Relaxed surfaces of Sc2GeO5 (C2/c)

Miller indices refer to the conventional cell with roughly a = 10.9 Å, b = 10.5 Å, c = 10.7 Å, beta = 93.5°. A slab's termination, or an adsorbate's site, needn't be the most stable one. Unless it was free, the lattice is the bulk crystal's, which may come from another functional.

A (010) slab (12 Ge, 60 O and 24 Sc atoms), relaxed in r2SCAN:
96
Lattice="10.6548 0 0 -0.6627 10.898 0 0 0 26.3207" pbc="T T F"
O 2.262 1.685 8.275
O 2.403 9.213 8.275
O 9.218 5.304 8.456
O 6.101 5.594 8.456
O 9.631 1.88 8.561
O 5.689 9.018 8.561
Ge 0.669 1.782 9.031
Ge 3.996 9.116 9.031
Ge 7.66 5.449 9.235
Sc 3.942 1.643 9.391
Sc 0.722 9.255 9.391
Sc 0.26 5.251 9.486
Sc 4.405 5.647 9.486
O 0.626 0.226 9.906
Sc 8.133 1.991 9.923
O 0.868 3.311 9.934
O 4.23 3.614 9.91
O 0.435 7.284 9.91
O 3.797 7.587 9.934
Sc 7.187 8.907 9.923
O 4.038 10.672 9.906
O 7.47 3.959 10.217
O 7.849 6.939 10.217
O 2.332 5.449 10.402
O 7.991 0 10.606
O 6.08 1.826 10.748
O 9.239 9.072 10.748
O 2.863 1.532 11.035
O 1.802 9.366 11.035
O 9.878 5.107 11.209
O 5.442 5.791 11.209
Sc 2.483 3.619 11.292
Sc 2.182 7.279 11.292
O 9.449 2.122 11.449
Sc 5.789 3.676 11.44
Sc 9.53 7.223 11.44
O 5.871 8.776 11.449
Sc 9.966 0.006 11.564
Sc 5.353 10.892 11.564
Ge 2.664 0 11.888
Ge 10.054 3.625 12.133
Ge 5.266 7.273 12.133
O 3.966 3.805 12.629
O 0.699 7.093 12.629
O 1.173 0.18 12.764
O 1.041 3.53 12.803
O 3.624 7.368 12.803
O 3.492 10.718 12.764
O 6.369 3.53 13.518
O 8.951 7.368 13.518
O 6.5 0.18 13.557
O 8.819 10.718 13.557
O 9.293 3.805 13.691
O 6.026 7.093 13.691
Ge 4.727 3.625 14.187
Ge -0.062 7.273 14.187
Ge 7.991 0 14.432
Sc 4.639 0.006 14.756
Sc 0.026 10.892 14.756
O 4.121 2.122 14.872
Sc 0.462 3.676 14.881
Sc 4.203 7.223 14.881
O 0.544 8.776 14.872
Sc 7.81 3.619 15.029
Sc 7.509 7.279 15.029
O 4.55 5.107 15.111
O 0.114 5.791 15.111
O 8.191 1.532 15.285
O 7.129 9.366 15.285
O 0.753 1.826 15.573
O 3.912 9.072 15.573
O 2.664 0 15.714
O 7.66 5.449 15.919
O 2.143 3.959 16.103
O 2.522 6.939 16.103
O 5.954 0.226 16.415
Sc 2.805 1.991 16.397
O 6.196 3.311 16.386
O 9.557 3.614 16.411
O 5.762 7.284 16.411
O 9.124 7.587 16.386
Sc 1.859 8.907 16.397
O 9.366 10.672 16.415
Sc 5.587 5.251 16.835
Sc 9.732 5.647 16.835
Sc 9.27 1.643 16.93
Sc 6.05 9.255 16.93
Ge 2.332 5.449 17.086
Ge 5.997 1.782 17.289
Ge 9.323 9.116 17.289
O 4.303 1.88 17.76
O 0.362 9.018 17.76
O 3.891 5.304 17.864
O 0.774 5.594 17.864
O 7.589 1.685 18.045
O 7.73 9.213 18.045
